Relaxed structures from a DFT study of interstitial K at the 30° Shockley partial in Si (Fd-3m)

They can include metastable forms and reference structures, such as a clean host or a free molecule. Learned potentials proposed many of the starting structures, and made any amorphous part.

The defect in the perfect supercell (KSi576, charge +1), relaxed in r2SCAN:
577
Lattice="20.0042 -18.8602 0 20.0042 18.8602 0 0 0 15.3993" pbc="T T T"
Si 20.004 -16.496 0.001
Si 22.228 -15.717 0.001
Si 22.228 -13.357 0.001
Si 15.565 -13.328 0.003
Si 17.791 -12.555 0.001
Si 24.452 -12.577 0.001
Si 11.112 -10.201 0
Si 17.788 -10.202 0.001
Si 24.451 -10.216 0.002
Si 13.337 -9.421 0
Si 20.013 -9.424 0
Si 26.676 -9.437 0.001
Si 13.337 -7.067 0
Si 20.013 -7.069 -0.001
Si 8.885 -6.285 0
Si 15.562 -6.287 0
Si 22.236 -6.284 -0.001
Si 28.926 -6.288 0.002
Si 8.885 -3.93 -0.001
Si 15.562 -3.932 0
Si 22.234 -3.928 -0.001
Si 11.111 -3.15 0
Si 17.787 -3.151 0
Si 4.435 -3.147 -0.002
Si 24.455 -3.138 0
Si 4.437 -0.792 -0.001
Si 11.111 -0.796 0
Si 17.787 -0.797 0
Si 24.452 -0.781 0
Si 37.785 -0.775 0.001
Si 0.001 0.002 0.003
Si 6.661 -0.013 0
Si 13.336 -0.017 0
Si 20.008 -0.005 0
Si 26.671 0.015 0.003
Si 33.349 0.075 0.014
Si 6.658 2.34 0.001
Si 13.337 2.338 0.001
Si 20.007 2.352 0.001
Si 26.671 2.372 0.002
Si 33.346 2.421 0.009
Si 8.883 3.112 0.002
Si 15.565 3.111 0.002
Si 22.227 3.143 0.001
Si 28.887 3.175 0.006
Si 35.576 3.182 0.004
Si 8.877 5.463 0.004
Si 15.569 5.462 0.007
Si 22.226 5.5 0.001
Si 28.89 5.528 0.001
Si 11.104 6.225 0.007
Si 17.783 6.27 0.002
Si 24.447 6.291 0
Si 31.116 6.306 0.001
Si 11.102 8.572 0.015
Si 17.782 8.628 0.003
Si 24.445 8.648 0
Si 20 9.424 0
Si 26.666 9.438 0
Si 19.996 11.782 -0.001
Si 26.665 11.793 0
Si 22.217 12.571 -0.001
Si 31.063 -2.927 0.073
Si 31.08 -0.601 0.064
Si 13.38 9.195 0.078
Si 13.392 11.505 0.103
Si 18.896 -15.708 1.926
Si 18.895 -13.351 1.925
Si 25.558 -13.368 1.926
Si 14.45 -12.552 1.928
Si 21.119 -12.57 1.926
Si 14.45 -10.199 1.927
Si 21.119 -10.214 1.925
Si 27.781 -10.232 1.925
Si 9.998 -9.42 1.925
Si 16.675 -9.422 1.926
Si 23.341 -9.43 1.926
Si 9.998 -7.066 1.925
Si 16.675 -7.068 1.925
Si 23.348 -7.073 1.921
Si 30.005 -7.097 1.929
Si 12.223 -6.286 1.925
Si 18.901 -6.288 1.924
Si 25.574 -6.286 1.92
Si 32.221 -6.314 1.891
Si 5.547 -3.929 1.923
Si 12.224 -3.931 1.925
Si 18.901 -3.934 1.924
Si 25.572 -3.926 1.92
Si 32.238 -3.92 1.886
Si 14.449 -3.151 1.925
Si 7.772 -3.148 1.924
Si 21.122 -3.144 1.925
Si 27.797 -3.137 1.919
Si 34.45 -3.12 1.925
Si 1.109 -0.785 1.926
Si 7.773 -0.794 1.925
Si 14.45 -0.797 1.925
Si 21.12 -0.788 1.925
Si 27.782 -0.77 1.928
Si 34.451 -0.759 1.925
Si 3.332 -0.002 1.925
Si 9.998 -0.017 1.926
Si 16.675 -0.018 1.926
Si 23.341 0.002 1.926
Si 36.676 0.016 1.924
Si 9.998 2.336 1.928
Si 16.677 2.336 1.929
Si 3.332 2.355 1.926
Si 23.339 2.36 1.926
Si 36.676 2.374 1.925
Si 5.555 3.135 1.926
Si 12.224 3.111 1.93
Si 18.895 3.133 1.927
Si 25.559 3.152 1.927
Si 32.226 3.183 1.937
Si 12.226 5.462 1.936
Si 18.895 5.49 1.928
Si 25.558 5.509 1.926
Si 32.229 5.534 1.93
Si 7.778 6.271 1.926
Si 21.114 6.284 1.926
Si 27.778 6.304 1.928
Si 21.112 8.641 1.926
Si 27.779 8.658 1.926
Si 10.002 9.402 1.928
Si 16.672 9.414 1.928
Si 23.333 9.431 1.925
Si 16.65 11.784 1.918
Si 23.329 11.788 1.924
Si 18.877 12.571 1.918
Si 25.551 12.577 1.924
Si 18.875 14.931 1.917
Si 21.102 15.717 1.919
Si 29.969 0.105 1.991
Si 29.989 2.44 1.955
Si 14.469 6.188 1.961
Si 14.495 8.519 2.005
Si 20.002 -18.856 3.849
Si 20.003 -16.499 3.85
Si 22.226 -15.717 3.85
Si 22.227 -13.36 3.85
Si 15.56 -13.347 3.85
Si 17.784 -12.567 3.85
Si 24.45 -12.577 3.85
Si 17.785 -10.211 3.85
Si 24.451 -10.22 3.849
Si 20.008 -9.429 3.85
Si 26.675 -9.438 3.849
Si 20.012 -7.074 3.848
Si 26.676 -7.079 3.847
Si 8.884 -6.284 3.85
Si 15.562 -6.287 3.85
Si 22.236 -6.288 3.847
Si 28.897 -6.292 3.85
Si 8.885 -3.93 3.85
Si 15.563 -3.933 3.85
Si 22.236 -3.931 3.848
Si 28.898 -3.933 3.844
Si 35.558 -3.925 3.847
Si 17.789 -3.154 3.849
Si 4.435 -3.143 3.847
Si 24.459 -3.142 3.848
Si 31.117 -3.146 3.83
Si 4.441 -0.787 3.85
Si 17.789 -0.801 3.849
Si 31.119 -0.775 3.849
Si 37.783 -0.779 3.849
Si 6.665 -0.006 3.85
Si 24.445 8.649 3.85
Si 26.664 9.443 3.848
Si 13.337 11.781 3.836
Si 19.991 11.786 3.847
Si 26.663 11.796 3.849
Si 15.552 12.576 3.847
Si 22.215 12.574 3.847
Si 22.215 14.931 3.846
Si 17.775 15.723 3.846
Si 11.111 -10.198 3.852
Si 13.336 -9.42 3.851
Si 13.337 -7.066 3.85
Si 11.11 -3.151 3.85
Si 11.112 -0.797 3.851
Si 24.45 -0.784 3.852
Si 13.337 -0.019 3.852
Si 20.008 -0.006 3.85
Si 26.668 0.007 3.854
Si 33.337 0.018 3.851
Si 13.339 2.334 3.855
Si 6.665 2.351 3.85
Si 20.008 2.351 3.851
Si 26.67 2.368 3.853
Si 33.339 2.377 3.851
Si 8.889 3.131 3.85
Si 15.57 3.096 3.866
Si 22.227 3.143 3.85
Si 28.879 3.191 3.874
Si 35.563 3.156 3.85
Si 15.578 5.443 3.88
Si 8.89 5.488 3.851
Si 22.226 5.5 3.85
Si 28.885 5.54 3.863
Si 11.114 6.266 3.852
Si 17.784 6.275 3.853
Si 24.446 6.292 3.85
Si 31.113 6.309 3.855
Si 11.116 8.624 3.853
Si 17.786 8.637 3.854
Si 13.336 9.411 3.852
Si 20.004 9.427 3.852
Si 18.893 -15.712 5.774
Si 18.894 -13.354 5.774
Si 25.56 -13.365 5.774
Si 14.447 -12.563 5.774
Si 21.117 -12.573 5.774
Si 14.448 -10.207 5.774
Si 21.119 -10.216 5.774
Si 27.785 -10.226 5.774
Si 9.996 -9.416 5.775
Si 16.673 -9.427 5.774
Si 23.342 -9.432 5.774
Si 9.998 -7.063 5.775
Si 16.675 -7.071 5.774
Si 23.344 -7.075 5.773
Si 30.009 -7.083 5.772
Si 12.223 -6.285 5.775
Si 18.901 -6.29 5.774
Si 25.566 -6.289 5.773
Si 32.228 -6.293 5.769
Si 5.546 -3.927 5.773
Si 12.224 -3.932 5.775
Si 18.901 -3.936 5.774
Si 25.568 -3.931 5.773
Si 32.229 -3.93 5.765
Si 14.449 -3.153 5.775
Si 7.772 -3.145 5.774
Si 21.124 -3.147 5.774
Si 27.79 -3.142 5.773
Si 34.446 -3.134 5.77
Si 1.107 -0.784 5.773
Si 7.776 -0.79 5.774
Si 14.451 -0.8 5.775
Si 21.119 -0.79 5.775
Si 27.786 -0.783 5.774
Si 34.45 -0.775 5.772
Si 3.33 0 5.774
Si 10.001 -0.01 5.774
Si 16.68 -0.031 5.777
Si 23.338 0.001 5.776
Si 30.008 0.005 5.776
Si 36.673 0.009 5.773
Si 10.001 2.346 5.774
Si 16.686 2.317 5.779
Si 3.332 2.357 5.774
Si 23.337 2.358 5.775
Si 30.006 2.37 5.775
Si 36.674 2.367 5.774
Si 5.555 3.138 5.774
Si 12.226 3.125 5.775
Si 18.896 3.134 5.776
Si 25.556 3.15 5.776
Si 32.226 3.16 5.774
Si 12.227 5.482 5.776
Si 18.897 5.494 5.777
Si 25.557 5.509 5.775
Si 32.227 5.517 5.774
Si 7.78 6.277 5.774
Si 14.449 6.268 5.776
Si 21.117 6.285 5.776
Si 27.77 6.32 5.778
Si 14.448 8.632 5.778
Si 21.116 8.643 5.776
Si 27.774 8.67 5.777
Si 10.003 9.418 5.774
Si 16.667 9.425 5.775
Si 23.335 9.434 5.775
Si 16.663 11.784 5.774
Si 23.326 11.791 5.774
Si 18.884 12.575 5.773
Si 25.55 12.578 5.774
Si 18.886 14.933 5.771
Si 21.108 15.719 5.773
Si 20.003 -18.856 7.698
Si 20.003 -16.499 7.698
Si 22.227 -15.716 7.698
Si 22.227 -13.36 7.699
Si 15.56 -13.348 7.698
Si 17.784 -12.567 7.698
Si 24.45 -12.577 7.699
Si 11.111 -10.2 7.697
Si 17.784 -10.211 7.698
Si 24.451 -10.22 7.699
Si 13.336 -9.421 7.698
Si 20.008 -9.43 7.698
Si 26.674 -9.437 7.698
Si 13.337 -7.067 7.699
Si 20.012 -7.074 7.699
Si 26.675 -7.079 7.698
Si 8.884 -6.283 7.699
Si 15.562 -6.288 7.699
Si 22.235 -6.288 7.7
Si 28.896 -6.292 7.694
Si 8.885 -3.929 7.699
Si 15.563 -3.934 7.699
Si 22.235 -3.931 7.7
Si 28.9 -3.933 7.7
Si 35.56 -3.925 7.692
Si 17.789 -3.156 7.701
Si 4.436 -3.143 7.699
Si 11.11 -3.149 7.699
Si 24.458 -3.144 7.699
Si 31.118 -3.143 7.699
Si 4.441 -0.787 7.698
Si 11.112 -0.795 7.698
Si 17.79 -0.804 7.703
Si 24.452 -0.785 7.698
Si 31.119 -0.776 7.701
Si 37.784 -0.779 7.697
Si 6.665 -0.005 7.698
Si 13.337 -0.017 7.698
Si 20.008 -0.006 7.7
Si 26.672 0.004 7.698
Si 33.337 0.017 7.695
Si 13.339 2.337 7.696
Si 6.666 2.351 7.698
Si 20.008 2.351 7.7
Si 26.671 2.365 7.698
Si 33.339 2.376 7.697
Si 8.89 3.131 7.699
Si 15.567 3.107 7.691
Si 22.227 3.143 7.7
Si 28.884 3.178 7.684
Si 35.563 3.156 7.698
Si 8.89 5.488 7.698
Si 15.572 5.458 7.683
Si 22.227 5.5 7.7
Si 28.888 5.53 7.691
Si 11.114 6.268 7.698
Si 17.782 6.279 7.7
Si 24.446 6.292 7.7
Si 31.113 6.307 7.695
Si 11.116 8.626 7.696
Si 17.782 8.641 7.699
Si 24.445 8.65 7.7
Si 13.336 9.413 7.701
Si 20.002 9.429 7.699
Si 26.664 9.445 7.702
Si 13.335 11.779 7.702
Si 19.991 11.788 7.701
Si 26.663 11.798 7.7
Si 15.551 12.576 7.7
Si 22.215 12.575 7.7
Si 22.216 14.932 7.699
Si 17.776 15.723 7.697
Si 18.896 -15.708 9.622
Si 18.895 -13.351 9.623
Si 25.559 -13.367 9.623
Si 14.45 -12.555 9.62
Si 21.118 -12.571 9.623
Si 14.45 -10.201 9.622
Si 21.119 -10.214 9.623
Si 27.781 -10.231 9.623
Si 9.998 -9.42 9.623
Si 16.675 -9.423 9.623
Si 23.341 -9.431 9.623
Si 9.998 -7.066 9.623
Si 16.675 -7.069 9.624
Si 23.347 -7.074 9.625
Si 30.004 -7.094 9.615
Si 12.223 -6.286 9.623
Si 18.901 -6.289 9.625
Si 25.572 -6.289 9.626
Si 32.217 -6.301 9.634
Si 5.547 -3.928 9.624
Si 12.224 -3.931 9.623
Si 18.901 -3.935 9.625
Si 25.57 -3.929 9.626
Si 32.244 -3.927 9.629
Si 14.449 -3.151 9.623
Si 7.772 -3.147 9.624
Si 21.122 -3.145 9.623
Si 27.795 -3.142 9.627
Si 34.452 -3.121 9.613
Si 1.11 -0.784 9.621
Si 7.774 -0.793 9.623
Si 14.45 -0.797 9.623
Si 21.121 -0.789 9.624
Si 27.785 -0.777 9.624
Si 34.453 -0.76 9.618
Si 3.333 -0.001 9.622
Si 9.999 -0.014 9.623
Si 16.675 -0.018 9.623
Si 23.341 0.002 9.623
Si 36.677 0.016 9.622
Si 29.982 0.076 9.582
Si 9.999 2.339 9.622
Si 16.677 2.336 9.621
Si 3.332 2.356 9.622
Si 23.34 2.359 9.624
Si 29.995 2.418 9.605
Si 36.676 2.374 9.622
Si 5.555 3.136 9.623
Si 12.224 3.116 9.621
Si 18.895 3.134 9.624
Si 25.559 3.151 9.622
Si 32.225 3.179 9.613
Si 12.227 5.468 9.616
Si 18.895 5.491 9.623
Si 25.559 5.509 9.623
Si 32.228 5.531 9.619
Si 14.462 6.216 9.603
Si 7.778 6.272 9.623
Si 21.114 6.284 9.624
Si 27.778 6.304 9.621
Si 14.479 8.555 9.576
Si 21.112 8.642 9.624
Si 27.779 8.658 9.623
Si 10.001 9.406 9.619
Si 16.669 9.422 9.625
Si 23.332 9.432 9.625
Si 16.65 11.791 9.632
Si 23.329 11.789 9.624
Si 18.878 12.574 9.628
Si 25.551 12.578 9.625
Si 18.879 14.934 9.626
Si 21.105 15.719 9.625
Si 20.005 -16.494 11.547
Si 22.228 -15.716 11.547
Si 22.228 -13.358 11.547
Si 15.564 -13.332 11.546
Si 17.79 -12.557 11.548
Si 24.451 -12.579 11.547
Si 11.112 -10.201 11.548
Si 17.788 -10.204 11.548
Si 24.45 -10.219 11.547
Si 13.337 -9.421 11.548
Si 20.012 -9.425 11.549
Si 26.674 -9.442 11.548
Si 13.337 -7.067 11.549
Si 20.013 -7.071 11.549
Si 8.885 -6.285 11.549
Si 15.562 -6.287 11.549
Si 22.237 -6.285 11.549
Si 28.917 -6.298 11.544
Si 8.885 -3.93 11.548
Si 15.562 -3.932 11.549
Si 22.234 -3.928 11.549
Si 11.111 -3.15 11.549
Si 17.787 -3.151 11.549
Si 4.435 -3.146 11.549
Si 24.455 -3.139 11.546
Si 31.081 -3.037 11.478
Si 4.437 -0.791 11.549
Si 11.111 -0.796 11.548
Si 17.787 -0.796 11.549
Si 24.453 -0.781 11.549
Si 37.788 -0.77 11.546
Si 31.097 -0.678 11.511
Si 0.003 0.005 11.545
Si 6.662 -0.011 11.548
Si 13.336 -0.017 11.548
Si 20.008 -0.005 11.549
Si 26.672 0.013 11.545
Si 33.349 0.064 11.531
Si 6.66 2.343 11.548
Si 13.337 2.337 11.547
Si 20.007 2.352 11.549
Si 26.671 2.371 11.547
Si 33.342 2.413 11.538
Si 8.885 3.118 11.547
Si 15.565 3.11 11.547
Si 22.227 3.143 11.549
Si 28.886 3.176 11.542
Si 35.574 3.176 11.545
Si 8.88 5.47 11.546
Si 15.569 5.461 11.541
Si 22.226 5.5 11.549
Si 28.89 5.528 11.547
Si 11.108 6.237 11.543
Si 17.782 6.271 11.548
Si 24.447 6.291 11.549
Si 31.116 6.306 11.547
Si 11.105 8.588 11.535
Si 17.781 8.629 11.546
Si 24.445 8.648 11.549
Si 13.364 9.292 11.501
Si 20 9.425 11.549
Si 26.666 9.438 11.549
Si 13.369 11.637 11.478
Si 19.995 11.782 11.547
Si 26.665 11.793 11.548
Si 22.217 12.572 11.549
Si 22.216 14.929 11.548
Si 26.686 -7.077 11.553
Si 28.9 -3.926 11.565
Si 35.53 -3.905 11.551
Si 15.538 12.572 11.575
Si 17.765 15.723 11.554
Si 32.211 -2.456 13.445
Si 18.926 -15.669 13.474
Si 25.538 -13.394 13.474
Si 18.913 -13.322 13.474
Si 14.451 -12.555 13.473
Si 21.133 -12.555 13.474
Si 27.728 -10.298 13.475
Si 14.45 -10.201 13.474
Si 21.128 -10.202 13.474
Si 9.999 -9.421 13.474
Si 16.675 -9.423 13.474
Si 23.35 -9.424 13.474
Si 29.933 -7.206 13.471
Si 9.998 -7.066 13.474
Si 16.675 -7.068 13.474
Si 23.351 -7.068 13.474
Si 12.223 -6.286 13.474
Si 18.9 -6.287 13.474
Si 25.574 -6.281 13.472
Si 5.548 -3.93 13.473
Si 12.224 -3.931 13.474
Si 18.9 -3.932 13.474
Si 25.564 -3.924 13.473
Si 14.449 -3.151 13.474
Si 7.772 -3.148 13.473
Si 21.122 -3.144 13.474
Si 27.779 -3.121 13.472
Si 34.55 -2.903 13.461
Si 1.102 -0.79 13.473
Si 7.773 -0.794 13.474
Si 14.45 -0.797 13.474
Si 21.12 -0.787 13.474
Si 27.781 -0.762 13.474
Si 34.533 -0.583 13.472
Si 3.324 -0.01 13.474
Si 9.999 -0.015 13.474
Si 16.675 -0.018 13.474
Si 23.341 0.003 13.474
Si 29.99 0.06 13.473
Si 36.758 0.111 13.474
Si 3.321 2.344 13.474
Si 9.998 2.339 13.474
Si 16.677 2.336 13.474
Si 23.339 2.36 13.474
Si 29.998 2.41 13.471
Si 36.713 2.444 13.474
Si 5.542 3.116 13.474
Si 12.223 3.115 13.474
Si 18.895 3.133 13.474
Si 25.559 3.152 13.474
Si 32.229 3.176 13.473
Si 12.224 5.468 13.473
Si 18.894 5.491 13.474
Si 25.559 5.509 13.474
Si 32.229 5.529 13.473
Si 7.754 6.222 13.475
Si 14.458 6.223 13.471
Si 21.114 6.283 13.474
Si 27.778 6.305 13.474
Si 14.465 8.571 13.472
Si 21.112 8.64 13.474
Si 27.779 8.658 13.474
Si 9.95 9.304 13.474
Si 16.67 9.403 13.475
Si 23.333 9.43 13.474
Si 12.212 11.1 13.461
Si 16.669 11.764 13.473
Si 23.33 11.787 13.473
Si 18.886 12.568 13.473
Si 25.552 12.575 13.474
Si 18.879 14.926 13.47
Si 21.103 15.714 13.473
K 32.49 -5.105 13.812
Si 26.69 -7.069 15.391
Si 28.912 -3.908 15.377
Si 35.521 -3.915 15.384
Si 15.527 12.548 15.374
Si 22.215 14.928 15.397
Si 17.759 15.715 15.386
